Relaxed surfaces of La5Ir2O12 (C2/m)

Miller indices refer to the conventional cell with roughly a = 12.9 Å, b = 6.3 Å, c = 7.7 Å, beta = 107.1°. A slab's termination, or an adsorbate's site, needn't be the most stable one. Unless it was free, the lattice is the bulk crystal's, which may come from another functional.

A (11-2) slab with OH added as an adsorbate (1 H, 12 Ir, 30 La and 73 O atoms, net moment 1 μB), relaxed in r2SCAN with the first 38 atoms held:
116
Lattice="12.5638 0 0 -0.2899 14.301 0 0 0 24.3097" pbc="T T F"
O 1.124 6.458 6.644
O 0.981 13.615 6.656
O 1.947 3.803 6.766
O 3.839 7.099 6.77
O 1.795 10.961 6.802
O 3.689 14.257 6.792
Ir 2.816 5.495 6.953
O 4.353 11.648 7.045
Ir 2.669 12.651 6.976
O 8.165 0.23 7.084
O 10.066 3.565 7.063
O 4.505 4.489 7.059
O 8.025 7.376 7.092
O 9.928 10.714 7.063
La 12.277 3.014 7.601
La 12.134 10.168 7.639
La 9.576 12.999 7.627
La 3.689 2.3 7.72
La 9.721 5.848 7.652
La 5.988 6.363 7.741
La 3.546 9.445 7.707
La 5.843 13.518 7.739
La 8.119 2.452 7.818
La 7.984 9.597 7.833
O 11.436 0.686 8.102
O 11.325 7.815 8.13
O 5.87 1.56 8.449
Ir 0.51 6.849 8.417
O 5.721 8.711 8.446
Ir 0.348 14.017 8.415
O 1.539 1.481 8.498
O 7.744 4.795 8.481
O 12.049 5.148 8.516
O 1.42 8.609 8.488
O 7.609 11.957 8.479
O 11.881 12.323 8.522
O 2.218 5.884 8.73
O 2.055 13.053 8.746
O 9.1 1.955 9.891
O 9.002 9.086 9.888
Ir 10.833 1.005 10.038
O 11.896 2.696 9.979
O 9.821 6.374 10.01
O 11.77 9.819 10.011
O 3.454 10.057 10.045
O 9.647 13.507 9.998
O 3.6 2.901 10.05
O 5.464 6.189 10.081
Ir 10.726 8.138 10.052
O 5.3 13.321 10.078
O 0.011 0.028 10.341
O -0.108 7.169 10.35
La 5.367 1.348 10.846
La 5.23 8.495 10.824
La 7.565 12.649 10.838
La 7.708 5.464 10.861
La 3.236 12.355 10.891
La 1.553 1.87 10.951
La 11.64 4.877 10.998
La 3.42 5.166 11.007
La 1.434 9.025 11.001
La 11.489 12.07 10.969
O 6.826 3.241 11.491
O 6.771 10.357 11.465
O 1.318 4.163 11.716
O 3.21 7.511 11.741
O 1.186 11.346 11.733
O 3.335 0.322 11.751
O 7.528 0.521 11.837
Ir 8.584 2.257 11.775
O 9.532 4.054 11.82
O 7.438 7.699 11.825
Ir 8.488 9.381 11.788
O 9.39 11.156 11.811
O 10.324 1.289 11.918
O 10.212 8.43 11.945
O 4.535 4.522 13.054
O 4.457 11.656 13.061
O 1.02 1.624 13.343
O 5.361 1.806 13.339
O 7.281 5.204 13.311
O 11.607 5.564 13.348
O 5.253 8.964 13.3
O 7.175 12.356 13.298
O 11.441 12.704 13.328
Ir 6.222 3.555 13.4
O 0.917 8.805 13.375
Ir 6.144 10.693 13.395
O 7.978 2.58 13.726
O 7.874 9.72 13.716
La 11.347 0.775 13.965
La 11.229 7.893 14.013
La 3.208 0.967 14.124
La 0.827 3.943 14.084
La 3.164 8.05 14.112
La 0.643 11.137 14.082
La 7.218 0.234 14.19
La 9.628 4.508 14.18
La 7.037 7.355 14.237
La 9.486 11.671 14.187
O 2.389 5.797 14.479
O 11.309 2.968 14.726
O 9.282 6.792 14.75
O 11.174 10.134 14.731
O 9.114 13.949 14.747
Ir 3.809 12.05 14.829
O 2.126 13.022 14.819
O 4.9 6.644 14.924
O 2.902 3.17 15.027
Ir 3.983 4.861 15.01
O 2.821 10.434 15.004
O 4.687 13.734 14.995
O 5.632 3.926 15.195
O 5.511 11.094 15.158
O 3.703 5.086 16.904
H 3.328 4.244 17.201

A (11-2) slab with OH added as an adsorbate (1 H, 12 Ir, 30 La and 73 O atoms, net moment 3 μB), relaxed in r2SCAN with the first 38 atoms held:
116
Lattice="12.5638 0 0 -0.2899 14.301 0 0 0 24.3097" pbc="T T F"
O 1.124 6.458 6.644
O 0.981 13.615 6.656
O 1.947 3.803 6.766
O 3.839 7.099 6.77
O 1.795 10.961 6.802
O 3.689 14.257 6.792
Ir 2.816 5.495 6.953
O 4.353 11.648 7.045
Ir 2.669 12.651 6.976
O 8.165 0.23 7.084
O 10.066 3.565 7.063
O 4.505 4.489 7.059
O 8.025 7.376 7.092
O 9.928 10.714 7.063
La 12.277 3.014 7.601
La 12.134 10.168 7.639
La 9.576 12.999 7.627
La 3.689 2.3 7.72
La 9.721 5.848 7.652
La 5.988 6.363 7.741
La 3.546 9.445 7.707
La 5.843 13.518 7.739
La 8.119 2.452 7.818
La 7.984 9.597 7.833
O 11.436 0.686 8.102
O 11.325 7.815 8.13
O 5.87 1.56 8.449
Ir 0.51 6.849 8.417
O 5.721 8.711 8.446
Ir 0.348 14.017 8.415
O 1.539 1.481 8.498
O 7.744 4.795 8.481
O 12.049 5.148 8.516
O 1.42 8.609 8.488
O 7.609 11.957 8.479
O 11.881 12.323 8.522
O 2.218 5.884 8.73
O 2.055 13.053 8.746
O 9.102 1.95 9.887
O 8.974 9.097 9.89
Ir 10.83 1.004 10.033
O 11.887 2.685 9.986
O 3.597 2.888 10.049
O 9.788 6.344 10.002
Ir 10.724 8.136 10.045
O 11.776 9.861 9.994
O 3.448 10.071 10.042
O 9.65 13.515 10.001
O 5.461 6.185 10.085
O 5.301 13.329 10.08
O 0.004 0.032 10.336
O -0.089 7.16 10.338
La 5.353 1.344 10.842
La 7.707 5.488 10.848
La 5.224 8.502 10.832
La 7.561 12.63 10.842
La 3.241 12.338 10.922
La 1.55 1.875 10.967
La 11.629 4.906 10.974
La 3.404 5.184 10.991
La 1.407 9.028 10.98
La 11.483 12.049 10.982
O 6.863 3.217 11.492
O 6.758 10.361 11.461
O 1.311 4.161 11.709
O 3.2 7.504 11.729
O 1.183 11.355 11.741
O 3.333 0.329 11.754
O 7.553 0.546 11.827
Ir 8.592 2.246 11.785
O 9.519 4.015 11.818
O 7.426 7.695 11.831
Ir 8.481 9.38 11.775
O 9.382 11.16 11.815
O 10.317 1.287 11.933
O 10.206 8.431 11.928
O 4.546 4.506 13.04
O 4.438 11.669 13.065
O 1.007 1.619 13.341
O 5.371 1.805 13.332
O 7.28 5.188 13.313
O 11.59 5.553 13.338
O 5.239 8.951 13.296
O 7.179 12.379 13.286
O 11.43 12.705 13.341
Ir 6.229 3.549 13.4
O 0.908 8.805 13.373
Ir 6.137 10.697 13.391
O 7.982 2.568 13.745
O 7.884 9.709 13.712
La 11.344 0.759 13.993
La 11.215 7.903 13.993
La 3.203 0.955 14.13
La 0.812 3.938 14.071
La 3.163 8.059 14.097
La 0.641 11.133 14.09
La 7.205 0.211 14.214
La 9.625 4.513 14.195
La 7.025 7.37 14.233
La 9.468 11.662 14.194
O 2.393 5.785 14.45
O 11.303 2.964 14.734
O 9.273 6.785 14.746
O 11.166 10.129 14.73
Ir 3.807 12.048 14.838
O 2.117 13.026 14.81
O 9.106 13.95 14.768
O 4.892 6.626 14.916
O 2.891 3.162 15.016
Ir 3.974 4.848 14.992
O 2.815 10.432 15.013
O 4.681 13.743 15.009
O 5.62 3.905 15.187
O 5.511 11.102 15.151
O 3.675 5.03 16.886
H 3.217 4.214 17.135

A (11-2) slab (12 Ir, 30 La and 72 O atoms, net moment 4 μB), relaxed in r2SCAN with the first 38 atoms held:
114
Lattice="12.5638 0 0 -0.2899 14.301 0 0 0 24.3097" pbc="T T F"
O 1.124 6.458 6.644
O 0.981 13.615 6.656
O 1.947 3.803 6.766
O 3.839 7.099 6.77
O 1.795 10.961 6.802
O 3.689 14.257 6.792
Ir 2.816 5.495 6.953
O 4.353 11.648 7.045
Ir 2.669 12.651 6.976
O 8.165 0.23 7.084
O 10.066 3.565 7.063
O 4.505 4.489 7.059
O 8.025 7.376 7.092
O 9.928 10.714 7.063
La 12.277 3.014 7.601
La 12.134 10.168 7.639
La 9.576 12.999 7.627
La 3.689 2.3 7.72
La 9.721 5.848 7.652
La 5.988 6.363 7.741
La 3.546 9.445 7.707
La 5.843 13.518 7.739
La 8.119 2.452 7.818
La 7.984 9.597 7.833
O 11.436 0.686 8.102
O 11.325 7.815 8.13
O 5.87 1.56 8.449
Ir 0.51 6.849 8.417
O 5.721 8.711 8.446
Ir 0.348 14.017 8.415
O 1.539 1.481 8.498
O 7.744 4.795 8.481
O 12.049 5.148 8.516
O 1.42 8.609 8.488
O 7.609 11.957 8.479
O 11.881 12.323 8.522
O 2.218 5.884 8.73
O 2.055 13.053 8.746
O 9.111 1.947 9.883
O 8.987 9.091 9.893
Ir 10.841 0.998 10.03
O 11.896 2.686 9.989
O 9.8 6.355 10.017
O 11.765 9.845 10.007
O 9.652 13.514 9.994
O 3.596 2.896 10.058
O 5.449 6.176 10.087
Ir 10.722 8.136 10.059
O 3.448 10.064 10.055
O 5.298 13.33 10.085
O 0.016 0.029 10.337
O -0.105 7.169 10.339
La 5.359 1.339 10.85
La 5.22 8.497 10.839
La 7.564 12.621 10.841
La 3.383 5.188 10.905
La 7.705 5.479 10.856
La 3.235 12.341 10.912
La 1.542 1.882 10.976
La 11.631 4.901 10.964
La 1.408 9.029 10.969
La 11.476 12.058 10.984
O 6.888 3.195 11.475
O 6.725 10.368 11.466
O 3.319 0.328 11.75
O 1.324 4.196 11.725
O 1.18 11.354 11.732
O 7.576 0.536 11.827
Ir 8.609 2.234 11.776
O 9.53 4 11.812
O 3.178 7.473 11.758
O 7.401 7.682 11.824
Ir 8.465 9.389 11.78
O 9.383 11.183 11.819
O 10.34 1.277 11.93
O 10.199 8.432 11.943
O 4.574 4.47 13.059
O 4.421 11.671 13.077
O 0.999 1.636 13.342
O 5.373 1.756 13.327
O 7.3 5.197 13.298
O 11.571 5.569 13.328
O 5.207 8.964 13.306
O 7.146 12.373 13.296
O 11.433 12.718 13.342
Ir 6.248 3.526 13.396
O 0.892 8.815 13.366
Ir 6.113 10.694 13.395
O 8.01 2.551 13.732
O 7.849 9.719 13.711
La 11.345 0.775 13.998
La 11.201 7.914 13.998
La 3.203 0.964 14.109
La 0.784 3.99 14.087
La 3.092 8.07 14.115
La 0.629 11.15 14.083
La 7.198 0.218 14.218
La 9.609 4.524 14.19
La 7.024 7.359 14.194
La 9.463 11.67 14.181
O 11.304 2.988 14.741
O 11.159 10.144 14.734
Ir 3.926 4.888 14.833
O 2.261 5.876 14.847
O 9.255 6.799 14.756
O 2.108 13.034 14.798
O 9.103 13.952 14.762
O 2.889 3.216 14.923
O 4.837 6.628 14.913
Ir 3.796 12.053 14.851
O 2.797 10.435 15.021
O 4.666 13.738 15.043
O 5.602 3.932 15.15
O 5.496 11.095 15.165

A (11-2) slab with O added as an adsorbate (12 Ir, 30 La and 73 O atoms, net moment 2 μB), relaxed in r2SCAN with the first 38 atoms held:
115
Lattice="12.5638 0 0 -0.2899 14.301 0 0 0 24.3097" pbc="T T F"
O 1.124 6.458 6.644
O 0.981 13.615 6.656
O 1.947 3.803 6.766
O 3.839 7.099 6.77
O 1.795 10.961 6.802
O 3.689 14.257 6.792
Ir 2.816 5.495 6.953
O 4.353 11.648 7.045
Ir 2.669 12.651 6.976
O 8.165 0.23 7.084
O 10.066 3.565 7.063
O 4.505 4.489 7.059
O 8.025 7.376 7.092
O 9.928 10.714 7.063
La 12.277 3.014 7.601
La 12.134 10.168 7.639
La 9.576 12.999 7.627
La 3.689 2.3 7.72
La 9.721 5.848 7.652
La 5.988 6.363 7.741
La 3.546 9.445 7.707
La 5.843 13.518 7.739
La 8.119 2.452 7.818
La 7.984 9.597 7.833
O 11.436 0.686 8.102
O 11.325 7.815 8.13
O 5.87 1.56 8.449
Ir 0.51 6.849 8.417
O 5.721 8.711 8.446
Ir 0.348 14.017 8.415
O 1.539 1.481 8.498
O 7.744 4.795 8.481
O 12.049 5.148 8.516
O 1.42 8.609 8.488
O 7.609 11.957 8.479
O 11.881 12.323 8.522
O 2.218 5.884 8.73
O 2.055 13.053 8.746
O 9.118 1.938 9.897
O 8.967 9.104 9.898
O 11.896 2.675 9.992
O 9.782 6.343 9.999
Ir 10.721 8.133 10.042
O 11.773 9.853 9.989
O 9.655 13.519 9.999
Ir 10.846 0.993 10.058
O 3.589 2.909 10.052
O 5.447 6.189 10.091
O 3.452 10.058 10.052
O 5.299 13.325 10.085
O 0.018 0.031 10.346
O -0.091 7.158 10.337
La 5.357 1.353 10.834
La 5.219 8.506 10.848
La 3.385 5.2 10.907
La 7.705 5.469 10.855
La 3.23 12.343 10.902
La 7.559 12.624 10.855
La 1.552 1.887 10.958
La 11.618 4.908 10.962
La 1.4 9.033 10.962
La 11.471 12.045 10.961
O 6.851 3.22 11.474
O 6.756 10.356 11.487
O 1.325 4.201 11.717
O 1.187 11.348 11.726
O 3.312 0.328 11.752
O 7.532 0.52 11.823
Ir 8.602 2.235 11.777
O 9.542 4.018 11.82
O 3.183 7.48 11.751
O 7.433 7.705 11.837
Ir 8.487 9.386 11.784
O 9.372 11.154 11.825
O 10.343 1.255 11.945
O 10.209 8.43 11.925
O 4.541 4.513 13.083
O 4.432 11.649 13.067
O 5.324 1.771 13.314
O 7.283 5.235 13.299
O 11.583 5.583 13.325
O 5.229 8.914 13.321
O 7.175 12.378 13.32
O 11.425 12.701 13.263
O 1.055 1.673 13.365
Ir 6.253 3.541 13.392
O 0.9 8.812 13.362
Ir 6.136 10.682 13.414
O 7.994 2.555 13.68
O 7.904 9.702 13.728
La 11.467 0.764 14.034
La 11.216 7.909 13.989
La 7.057 0.239 14.133
La 3.205 0.947 14.108
La 0.786 4.04 14.066
La 3.085 8.084 14.096
La 0.625 11.162 14.061
La 9.613 4.511 14.167
La 7.056 7.371 14.218
La 9.502 11.682 14.249
O 11.331 3.009 14.703
O 2.264 5.904 14.744
O 11.164 10.133 14.702
O 9.269 6.799 14.751
Ir 3.786 12.028 14.828
O 2.105 13.035 14.755
O 9.017 14.082 14.802
Ir 3.955 4.891 14.865
O 2.925 3.29 15.041
O 2.776 10.424 15.017
O 4.658 13.74 14.985
O 4.826 6.581 15.056
O 5.638 3.915 15.167
O 5.479 11.083 15.165
O 10.095 13.639 15.69

A (11-2) slab with O added as an adsorbate (12 Ir, 30 La and 73 O atoms, net moment 3.5 μB), relaxed in r2SCAN with the first 38 atoms held:
115
Lattice="12.5638 0 0 -0.2899 14.301 0 0 0 24.3097" pbc="T T F"
O 1.124 6.458 6.644
O 0.981 13.615 6.656
O 1.947 3.803 6.766
O 3.839 7.099 6.77
O 1.795 10.961 6.802
O 3.689 14.257 6.792
Ir 2.816 5.495 6.953
O 4.353 11.648 7.045
Ir 2.669 12.651 6.976
O 8.165 0.23 7.084
O 10.066 3.565 7.063
O 4.505 4.489 7.059
O 8.025 7.376 7.092
O 9.928 10.714 7.063
La 12.277 3.014 7.601
La 12.134 10.168 7.639
La 9.576 12.999 7.627
La 3.689 2.3 7.72
La 9.721 5.848 7.652
La 5.988 6.363 7.741
La 3.546 9.445 7.707
La 5.843 13.518 7.739
La 8.119 2.452 7.818
La 7.984 9.597 7.833
O 11.436 0.686 8.102
O 11.325 7.815 8.13
O 5.87 1.56 8.449
Ir 0.51 6.849 8.417
O 5.721 8.711 8.446
Ir 0.348 14.017 8.415
O 1.539 1.481 8.498
O 7.744 4.795 8.481
O 12.049 5.148 8.516
O 1.42 8.609 8.488
O 7.609 11.957 8.479
O 11.881 12.323 8.522
O 2.218 5.884 8.73
O 2.055 13.053 8.746
O 9.118 1.944 9.885
O 8.977 9.087 9.899
Ir 10.84 1.001 10.038
O 11.901 2.685 9.996
O 9.797 6.352 10.017
O 11.755 9.842 10.004
O 3.454 10.045 10.046
O 9.655 13.518 10.001
O 3.598 2.907 10.052
O 5.448 6.172 10.083
Ir 10.709 8.14 10.061
O 5.313 13.334 10.079
O 0.012 0.034 10.343
O -0.118 7.171 10.337
La 5.378 1.334 10.831
La 7.71 5.482 10.849
La 5.222 8.5 10.84
La 7.563 12.617 10.847
La 3.38 5.195 10.888
La 1.559 1.875 10.986
La 11.63 4.897 10.966
La 1.411 9.03 10.953
La 11.48 12.052 10.993
La 3.277 12.314 11.01
O 6.893 3.205 11.483
O 6.704 10.37 11.498
O 3.349 0.356 11.744
O 1.332 4.191 11.734
O 3.193 7.472 11.749
O 1.166 11.321 11.711
O 7.566 0.525 11.83
Ir 8.615 2.232 11.789
O 9.533 4.02 11.812
O 7.394 7.674 11.844
Ir 8.454 9.389 11.794
O 9.376 11.184 11.824
O 10.341 1.282 11.943
O 10.179 8.435 11.947
O 4.583 4.496 13.072
O 4.392 11.656 13.052
O 5.381 1.816 13.322
O 7.287 5.198 13.309
O 11.59 5.547 13.335
O 0.879 8.771 13.341
O 5.232 8.947 13.336
O 7.137 12.332 13.315
O 11.454 12.712 13.344
O 1.052 1.648 13.372
Ir 6.269 3.535 13.406
Ir 6.08 10.697 13.415
O 7.993 2.572 13.74
O 7.843 9.717 13.747
La 11.362 0.744 13.997
La 11.22 7.916 13.991
La 3.263 0.867 14.103
La 0.781 3.983 14.083
La 3.065 8.098 14.106
La 0.685 11.119 14.075
La 7.199 0.2 14.219
La 9.627 4.51 14.181
La 7.074 7.383 14.212
La 9.484 11.646 14.191
O 2.208 12.968 14.523
O 11.314 2.979 14.73
O 9.256 6.791 14.744
O 11.171 10.117 14.724
O 9.128 13.934 14.746
Ir 3.941 4.887 14.841
O 2.26 5.865 14.811
O 2.807 10.331 14.912
O 4.756 13.738 14.889
O 2.955 3.277 15.024
O 4.825 6.569 14.998
Ir 3.844 11.997 15.057
O 5.646 3.931 15.172
O 5.52 11.045 15.217
O 3.576 12.169 16.804

A (11-2) slab with O2H added as an adsorbate (1 H, 12 Ir, 30 La and 74 O atoms, net moment 6.1 μB), relaxed in r2SCAN with the first 38 atoms held:
117
Lattice="12.5638 0 0 -0.2899 14.301 0 0 0 24.3097" pbc="T T F"
O 1.124 6.458 6.644
O 0.981 13.615 6.656
O 1.947 3.803 6.766
O 3.839 7.099 6.77
O 1.795 10.961 6.802
O 3.689 14.257 6.792
Ir 2.816 5.495 6.953
O 4.353 11.648 7.045
Ir 2.669 12.651 6.976
O 8.165 0.23 7.084
O 10.066 3.565 7.063
O 4.505 4.489 7.059
O 8.025 7.376 7.092
O 9.928 10.714 7.063
La 12.277 3.014 7.601
La 12.134 10.168 7.639
La 9.576 12.999 7.627
La 3.689 2.3 7.72
La 9.721 5.848 7.652
La 5.988 6.363 7.741
La 3.546 9.445 7.707
La 5.843 13.518 7.739
La 8.119 2.452 7.818
La 7.984 9.597 7.833
O 11.436 0.686 8.102
O 11.325 7.815 8.13
O 5.87 1.56 8.449
Ir 0.51 6.849 8.417
O 5.721 8.711 8.446
Ir 0.348 14.017 8.415
O 1.539 1.481 8.498
O 7.744 4.795 8.481
O 12.049 5.148 8.516
O 1.42 8.609 8.488
O 7.609 11.957 8.479
O 11.881 12.323 8.522
O 2.218 5.884 8.73
O 2.055 13.053 8.746
O 9.115 1.942 9.887
O 8.983 9.083 9.902
Ir 10.838 0.999 10.041
O 11.896 2.688 9.994
O 3.597 2.92 10.043
O 9.797 6.348 10.019
O 11.756 9.841 10.007
O 9.652 13.514 10.003
O 5.45 6.179 10.083
Ir 10.711 8.138 10.06
O 3.45 10.049 10.052
O 5.308 13.33 10.079
O 0.011 0.035 10.343
O -0.12 7.172 10.335
La 5.381 1.334 10.825
La 5.223 8.509 10.838
La 7.557 12.614 10.85
La 3.386 5.19 10.886
La 7.71 5.474 10.85
La 1.552 1.887 10.972
La 11.623 4.897 10.971
La 1.401 9.041 10.965
La 11.483 12.052 10.996
La 3.243 12.334 11.018
O 6.885 3.205 11.485
O 6.738 10.354 11.504
O 3.344 0.375 11.715
O 1.33 4.203 11.73
O 3.19 7.47 11.743
O 1.153 11.318 11.714
O 7.558 0.517 11.832
Ir 8.611 2.229 11.791
O 9.531 4.02 11.815
O 7.409 7.672 11.844
Ir 8.475 9.377 11.809
O 9.383 11.171 11.828
O 10.336 1.278 11.942
O 10.19 8.425 11.957
O 4.464 11.677 13.021
O 4.573 4.49 13.08
O 5.375 1.808 13.319
O 7.28 5.196 13.31
O 11.583 5.548 13.34
O 0.855 8.76 13.349
O 5.238 8.936 13.329
O 7.162 12.329 13.33
O 1.039 1.662 13.36
Ir 6.263 3.529 13.407
Ir 6.115 10.678 13.431
O 11.445 12.709 13.354
O 7.987 2.568 13.739
O 7.864 9.698 13.768
La 11.358 0.75 13.995
La 11.212 7.916 14.008
La 3.249 0.881 14.079
La 0.774 3.987 14.08
La 3.062 8.066 14.073
La 0.671 11.129 14.119
La 7.195 0.197 14.209
La 9.618 4.506 14.18
La 7.064 7.371 14.212
La 9.482 11.654 14.198
O 2.211 12.987 14.333
O 11.31 2.98 14.738
O 2.254 5.857 14.821
O 9.247 6.78 14.761
O 11.159 10.116 14.762
O 2.839 10.324 14.762
O 9.123 13.946 14.757
Ir 3.937 4.877 14.853
Ir 3.824 11.992 14.911
O 4.718 13.731 14.898
O 2.942 3.272 15.037
O 4.82 6.56 15.014
O 5.64 3.92 15.177
O 5.496 11.042 15.217
O 3.286 12.098 16.746
O 1.809 11.969 16.86
H 1.78 11.532 17.72

A (11-2) slab with O2H added as an adsorbate (1 H, 12 Ir, 30 La and 74 O atoms, net moment 3 μB), relaxed in r2SCAN with the first 38 atoms held:
117
Lattice="12.5638 0 0 -0.2899 14.301 0 0 0 24.3097" pbc="T T F"
O 1.124 6.458 6.644
O 0.981 13.615 6.656
O 1.947 3.803 6.766
O 3.839 7.099 6.77
O 1.795 10.961 6.802
O 3.689 14.257 6.792
Ir 2.816 5.495 6.953
O 4.353 11.648 7.045
Ir 2.669 12.651 6.976
O 8.165 0.23 7.084
O 10.066 3.565 7.063
O 4.505 4.489 7.059
O 8.025 7.376 7.092
O 9.928 10.714 7.063
La 12.277 3.014 7.601
La 12.134 10.168 7.639
La 9.576 12.999 7.627
La 3.689 2.3 7.72
La 9.721 5.848 7.652
La 5.988 6.363 7.741
La 3.546 9.445 7.707
La 5.843 13.518 7.739
La 8.119 2.452 7.818
La 7.984 9.597 7.833
O 11.436 0.686 8.102
O 11.325 7.815 8.13
O 5.87 1.56 8.449
Ir 0.51 6.849 8.417
O 5.721 8.711 8.446
Ir 0.348 14.017 8.415
O 1.539 1.481 8.498
O 7.744 4.795 8.481
O 12.049 5.148 8.516
O 1.42 8.609 8.488
O 7.609 11.957 8.479
O 11.881 12.323 8.522
O 2.218 5.884 8.73
O 2.055 13.053 8.746
O 9.121 1.95 9.887
O 8.988 9.086 9.888
Ir 10.846 1.002 10.041
O 11.908 2.689 9.986
O 9.816 6.37 10.009
Ir 10.713 8.14 10.049
O 11.759 9.817 10.003
O 3.456 10.031 10.046
O 9.658 13.517 9.998
O 3.598 2.916 10.051
O 5.451 6.178 10.083
O 5.314 13.326 10.079
O 0.017 0.031 10.346
O -0.117 7.169 10.346
La 5.381 1.34 10.844
La 5.22 8.499 10.84
La 7.56 12.633 10.845
La 3.396 5.178 10.917
La 7.706 5.464 10.859
La 1.562 1.871 10.973
La 11.64 4.883 10.989
La 1.426 9.026 10.982
La 11.49 12.064 10.978
La 3.274 12.326 10.985
O 6.859 3.227 11.474
O 6.741 10.353 11.486
O 3.338 0.338 11.733
O 1.335 4.196 11.733
O 1.168 11.323 11.705
O 7.555 0.516 11.827
Ir 8.607 2.247 11.775
O 9.543 4.048 11.812
O 3.195 7.47 11.754
O 7.422 7.691 11.831
Ir 8.469 9.386 11.795
O 9.381 11.163 11.809
O 10.352 1.285 11.926
O 10.193 8.434 11.937
O 4.56 4.5 13.089
O 4.396 11.639 13.052
O 5.364 1.797 13.324
O 7.286 5.223 13.303
O 11.598 5.566 13.339
O 0.889 8.778 13.349
O 5.24 8.929 13.329
O 7.145 12.332 13.308
O 11.448 12.715 13.319
O 1.052 1.659 13.364
Ir 6.26 3.534 13.402
Ir 6.101 10.683 13.422
O 7.999 2.579 13.702
O 7.855 9.713 13.742
La 11.362 0.762 13.976
La 11.231 7.925 14.008
La 3.241 0.85 14.103
La 0.791 3.988 14.089
La 3.077 8.076 14.115
La 0.695 11.156 14.073
La 7.204 0.217 14.19
La 9.621 4.521 14.168
La 7.065 7.366 14.221
La 9.489 11.663 14.186
O 2.159 12.999 14.58
O 11.314 2.99 14.723
O 9.265 6.807 14.749
O 11.178 10.135 14.727
O 9.135 13.941 14.739
O 2.26 5.867 14.804
Ir 3.948 4.875 14.869
O 2.833 10.345 14.902
O 4.761 13.695 14.864
O 4.828 6.567 15.029
Ir 3.868 11.983 14.997
O 2.947 3.272 15.06
O 5.653 3.927 15.178
O 5.532 11.026 15.217
O 3.374 12.293 16.821
O 4.393 11.851 17.75
H 3.959 12.101 18.577

A (11-2) slab with O2H added as an adsorbate (1 H, 12 Ir, 30 La and 74 O atoms, net moment 6.3 μB), relaxed in r2SCAN with the first 38 atoms held:
117
Lattice="12.5638 0 0 -0.2899 14.301 0 0 0 24.3097" pbc="T T F"
O 1.124 6.458 6.644
O 0.981 13.615 6.656
O 1.947 3.803 6.766
O 3.839 7.099 6.77
O 1.795 10.961 6.802
O 3.689 14.257 6.792
Ir 2.816 5.495 6.953
O 4.353 11.648 7.045
Ir 2.669 12.651 6.976
O 8.165 0.23 7.084
O 10.066 3.565 7.063
O 4.505 4.489 7.059
O 8.025 7.376 7.092
O 9.928 10.714 7.063
La 12.277 3.014 7.601
La 12.134 10.168 7.639
La 9.576 12.999 7.627
La 3.689 2.3 7.72
La 9.721 5.848 7.652
La 5.988 6.363 7.741
La 3.546 9.445 7.707
La 5.843 13.518 7.739
La 8.119 2.452 7.818
La 7.984 9.597 7.833
O 11.436 0.686 8.102
O 11.325 7.815 8.13
O 5.87 1.56 8.449
Ir 0.51 6.849 8.417
O 5.721 8.711 8.446
Ir 0.348 14.017 8.415
O 1.539 1.481 8.498
O 7.744 4.795 8.481
O 12.049 5.148 8.516
O 1.42 8.609 8.488
O 7.609 11.957 8.479
O 11.881 12.323 8.522
O 2.218 5.884 8.73
O 2.055 13.053 8.746
O 9.118 1.945 9.886
O 8.979 9.087 9.898
Ir 10.841 1.002 10.04
O 11.902 2.686 9.996
O 9.797 6.352 10.017
O 11.755 9.842 10.005
O 3.454 10.049 10.047
O 9.656 13.519 10.002
O 3.596 2.908 10.052
O 5.447 6.172 10.083
Ir 10.709 8.14 10.061
O 5.31 13.332 10.08
O 0.012 0.035 10.343
O -0.119 7.171 10.337
La 5.379 1.336 10.829
La 7.709 5.48 10.849
La 5.219 8.499 10.844
La 7.563 12.621 10.849
La 3.379 5.197 10.892
La 1.558 1.878 10.984
La 11.628 4.897 10.969
La 1.41 9.029 10.957
La 11.481 12.054 10.994
La 3.27 12.317 11.003
O 6.891 3.205 11.482
O 6.71 10.367 11.495
O 3.35 0.355 11.744
O 1.33 4.192 11.736
O 3.188 7.471 11.745
O 1.167 11.324 11.712
O 7.563 0.527 11.829
Ir 8.614 2.232 11.788
O 9.532 4.022 11.813
O 7.396 7.675 11.84
Ir 8.457 9.389 11.796
O 9.377 11.185 11.823
O 10.341 1.283 11.943
O 10.178 8.435 11.948
O 4.58 4.49 13.07
O 4.39 11.664 13.07
O 5.378 1.803 13.32
O 7.281 5.198 13.307
O 11.586 5.551 13.336
O 0.866 8.77 13.334
O 5.227 8.938 13.337
O 7.135 12.35 13.314
O 11.45 12.718 13.345
O 1.054 1.651 13.375
Ir 6.267 3.531 13.404
Ir 6.087 10.696 13.411
O 7.992 2.57 13.736
O 7.841 9.72 13.744
La 11.358 0.75 14
La 11.214 7.917 13.996
La 3.266 0.888 14.099
La 0.778 3.987 14.085
La 3.061 8.105 14.113
La 0.682 11.111 14.078
La 7.196 0.203 14.222
La 9.621 4.513 14.18
La 7.064 7.382 14.208
La 9.481 11.656 14.189
O 2.24 12.966 14.496
O 11.311 2.984 14.729
O 9.249 6.793 14.742
O 11.165 10.122 14.722
Ir 3.939 4.888 14.84
O 2.259 5.865 14.815
O 9.124 13.944 14.752
O 2.769 10.309 14.93
O 2.951 3.275 15.017
O 4.822 6.567 15.005
Ir 3.841 11.976 15.015
O 4.751 13.804 15.094
O 5.641 3.926 15.169
O 5.505 11.071 15.201
H 4.336 13.763 16.697
O 3.473 12.114 16.892
O 3.862 13.343 17.476
